Relaxed crystal structures

Mg2PBr (R-3m), relaxed in r2SCAN:
{"group": "R-3m", "cell": {"a": 3.916, "c": 19.48}, "sites": [["Mg", "6c", 0, 0, 0.272], ["P", "3a", 0, 0, 0], ["Br", "3b", 0, 0, 0.5]]}

Mg3Si4H4Br6 (P-3m1), relaxed in r2SCAN:
{"group": "P-3m1", "cell": {"a": 3.863, "c": 30.497}, "sites": [["Mg", "1a", 0, 0, 0], ["Mg", "2c", 0, 0, 0.3931], ["Br", "2d", "1/3", "2/3", 0.049], ["Br", "2d", "1/3", "2/3", 0.6559], ["Br", "2d", "1/3", "2/3", 0.442], ["Si", "2d", "1/3", "2/3", 0.8153], ["Si", "2d", "1/3", "2/3", 0.2084], ["H", "2d", "1/3", "2/3", 0.8642], ["H", "2d", "1/3", "2/3", 0.2573]]}

Mg3C4H4I6 (P-3), relaxed in r2SCAN:
{"group": "P-3", "cell": {"a": 4.309, "c": 74.301}, "sites": [["Mg", "1a", 0, 0, 0], ["Mg", "2c", 0, 0, 0.095], ["Mg", "2c", 0, 0, 0.19], ["Mg", "2c", 0, 0, 0.3575], ["Mg", "2c", 0, 0, 0.4525], ["I", "2d", "1/3", "2/3", 0.0219], ["I", "2d", "1/3", "2/3", 0.9268], ["I", "2d", "1/3", "2/3", 0.1169], ["I", "2d", "1/3", "2/3", 0.8318], ["I", "2d", "1/3", "2/3", 0.2119], ["I", "2d", "1/3", "2/3", 0.6643], ["I", "2d", "1/3", "2/3", 0.3794], ["I", "2d", "1/3", "2/3", 0.5693], ["I", "2d", "1/3", "2/3", 0.4744], ["H", "6g", 0.3333, 0.0001, 0.2558], ["C", "6g", 0.3333, 0, 0.2707], ["C", "6g", 0.6667, 0, 0.2769], ["H", "6g", 0.6667, -0.0001, 0.2918]]}

Mg12C15H16Br24 (P3), relaxed in r2SCAN:
{"group": "P3", "cell": {"a": 6.688, "c": 32.101}, "sites": [["C", "1a", 0, 0, 0.0509], ["C", "1a", 0, 0, 0.0989], ["C", "3d", 0.2864, 0.8563, 0.0466], ["C", "3d", 0.7126, 0.1436, 0.046], ["C", "3d", 0.236, 0.0471, 0.0339], ["C", "3d", 0.5237, 0.9046, 0.0318], ["C", "1c", "2/3", "1/3", 0.0306], ["H", "3d", 0.8428, 0.9862, 0.1116], ["H", "3d", 0.2909, 0.8517, 0.0808], ["H", "3d", 0.7041, 0.1477, 0.0802], ["H", "3d", 0.2225, 0.0434, -0.0003], ["H", "3d", 0.5237, 0.9034, -0.0026], ["H", "1c", "2/3", "1/3", -0.0037], ["Mg", "1a", 0, 0, 0.2441], ["Mg", "1b", "1/3", "2/3", 0.2445], ["Mg", "1c", "2/3", "1/3", 0.2445], ["Mg", "1a", 0, 0, 0.4475], ["Mg", "1b", "1/3", "2/3", 0.4475], ["Mg", "1c", "2/3", "1/3", 0.4475], ["Mg", "1a", 0, 0, 0.6508], ["Mg", "1b", "1/3", "2/3", 0.6508], ["Mg", "1c", "2/3", "1/3", 0.6508], ["Mg", "1a", 0, 0, 0.854], ["Mg", "1b", "1/3", "2/3", 0.8541], ["Mg", "1c", "2/3", "1/3", 0.854], ["Br", "3d", 0.3344, 0.0001, 0.1978], ["Br", "3d", 0.6672, 0, 0.2909], ["Br", "3d", 0.3333, 0, 0.401], ["Br", "3d", 0.6667, 0, 0.4941], ["Br", "3d", 0.3333, 0, 0.6042], ["Br", "3d", 0.6667, 0, 0.6973], ["Br", "3d", 0.3334, -0.0001, 0.8075], ["Br", "3d", 0.667, 0.0002, 0.9006]]}

Mg12C15H16Cl24 (P3), relaxed in r2SCAN:
{"group": "P3", "cell": {"a": 6.549, "c": 29.863}, "sites": [["C", "1a", 0, 0, 0.056], ["C", "1a", 0, 0, 0.1077], ["C", "3d", 0.2864, 0.8561, 0.0508], ["C", "3d", 0.7123, 0.1437, 0.0501], ["C", "3d", 0.2355, 0.047, 0.0373], ["C", "3d", 0.5236, 0.9046, 0.0346], ["C", "1c", "2/3", "1/3", 0.0332], ["H", "3d", 0.8432, 0.994, 0.1213], ["H", "3d", 0.2913, 0.8507, 0.0876], ["H", "3d", 0.7021, 0.1483, 0.0868], ["H", "3d", 0.2199, 0.0427, 0.0005], ["H", "3d", 0.5235, 0.9031, -0.0023], ["H", "1c", "2/3", "1/3", -0.0037], ["Mg", "1a", 0, 0, 0.2549], ["Mg", "1b", "1/3", "2/3", 0.2555], ["Mg", "1c", "2/3", "1/3", 0.2555], ["Mg", "1a", 0, 0, 0.4544], ["Mg", "1b", "1/3", "2/3", 0.4544], ["Mg", "1c", "2/3", "1/3", 0.4544], ["Mg", "1a", 0, 0, 0.6536], ["Mg", "1b", "1/3", "2/3", 0.6536], ["Mg", "1c", "2/3", "1/3", 0.6536], ["Mg", "1a", 0, 0, 0.8527], ["Mg", "1b", "1/3", "2/3", 0.8528], ["Mg", "1c", "2/3", "1/3", 0.8527], ["Cl", "3d", 0.3346, 0, 0.2112], ["Cl", "3d", 0.6674, 0, 0.2993], ["Cl", "3d", 0.3334, 0, 0.4104], ["Cl", "3d", 0.6667, 0, 0.4985], ["Cl", "3d", 0.3333, 0, 0.6095], ["Cl", "3d", 0.6667, 0, 0.6976], ["Cl", "3d", 0.3334, -0.0001, 0.8087], ["Cl", "3d", 0.667, 0.0001, 0.8968]]}

Mg12C15H16I8Br16 (P1), relaxed in r2SCAN:
{"group": "P1", "cell": {"a": 6.765, "b": 6.766, "c": 33.943, "alpha": 91.17, "beta": 93.36, "gamma": 120}, "sites": [["C", "1a", 0.2288, 0.042, 0.0341], ["C", "1a", 0, 0, 0.0501], ["C", "1a", 0.2834, 0.8583, 0.05], ["C", "1a", 0.1418, 0.4288, 0.0521], ["C", "1a", 0.5708, 0.7149, 0.0529], ["C", "1a", 0.7132, 0.1432, 0.0521], ["C", "1a", 0.8562, 0.5718, 0.0521], ["C", "1a", 0.4251, 0.2834, 0.0501], ["C", "1a", 0.2073, 0.0269, -0.0114], ["C", "1a", 0.9442, 0.1869, 0.0382], ["C", "1a", 0.8, 0.7561, 0.0385], ["C", "1a", 0.5182, 0.9, 0.0385], ["C", "1a", 0.087, 0.6131, 0.0381], ["C", "1a", 0.3743, 0.4742, 0.0385], ["C", "1a", 0.6608, 0.3298, 0.0382], ["H", "1a", 0.5857, 0.7257, 0.0855], ["H", "1a", -0.1276, 0.5832, 0.0847], ["H", "1a", 0.0278, 0.0139, 0.0826], ["H", "1a", 0.2953, 0.8789, 0.0824], ["H", "1a", 0.1563, 0.4385, 0.0847], ["H", "1a", 0.3628, 0.4747, 0.006], ["H", "1a", 0.7275, 0.1544, 0.0848], ["H", "1a", 0.7738, 0.7373, 0.0061], ["H", "1a", 0.4304, 0.2815, 0.0826], ["H", "1a", 0.3598, 0.0432, -0.0236], ["H", "1a", 0.9246, 0.1805, 0.0057], ["H", "1a", 1.0638, 0.8647, -0.0234], ["H", "1a", 0.5118, 0.8862, 1.006], ["H", "1a", 0.0671, 0.5931, 1.0057], ["H", "1a", 0.1812, 0.1608, 0.9766], ["H", "1a", 0.6548, 0.3232, 1.0057], ["Mg", "1a", -0.0213, -0.2329, 0.2262], ["Mg", "1a", 0.307, 0.423, 0.2261], ["Mg", "1a", 0.6511, 0.1111, 0.2261], ["Mg", "1a", -0.0012, -0.1641, 0.4333], ["Mg", "1a", 0.3269, 0.4922, 0.4333], ["Mg", "1a", 0.6707, 0.1797, 0.4333], ["Mg", "1a", 0.0187, -0.0952, 0.6404], ["Mg", "1a", 0.3468, 0.561, 0.6404], ["Mg", "1a", 0.6906, 0.2486, 0.6404], ["Mg", "1a", 0.0388, -0.0263, 0.8477], ["Mg", "1a", 0.3672, 0.63, 0.8474], ["Mg", "1a", 0.7107, 0.3171, 0.8474], ["I", "1a", 0.2907, -0.2504, 0.174], ["Br", "1a", -0.0438, 0.0831, 0.1825], ["Br", "1a", 0.6257, 0.4221, 0.1825], ["I", "1a", 0.6675, -0.2155, 0.2786], ["Br", "1a", 0.0012, 0.4504, 0.2697], ["Br", "1a", 0.3323, 0.1126, 0.2697], ["I", "1a", 0.3103, -0.1815, 0.3809], ["Br", "1a", -0.0236, 0.1524, 0.3897], ["Br", "1a", 0.6455, 0.4905, 0.3897], ["I", "1a", 0.6873, -0.1466, 0.4856], ["Br", "1a", 0.0212, 0.5195, 0.4768], ["Br", "1a", 0.3521, 0.1814, 0.4768], ["I", "1a", 0.3302, -0.1126, 0.588], ["Br", "1a", -0.0037, 0.2213, 0.5968], ["Br", "1a", 0.6654, 0.5594, 0.5968], ["I", "1a", 0.7072, -0.0778, 0.6927], ["Br", "1a", 0.0411, 0.5884, 0.6839], ["Br", "1a", 0.372, 0.2502, 0.6839], ["I", "1a", 0.3503, -0.0438, 0.7952], ["Br", "1a", 0.0161, 0.2893, 0.804], ["Br", "1a", 0.686, 0.629, 0.804], ["I", "1a", 0.7268, -0.0089, 0.9003], ["Br", "1a", 0.0615, 0.6566, 0.8909], ["Br", "1a", 0.3929, 0.3195, 0.8909]]}
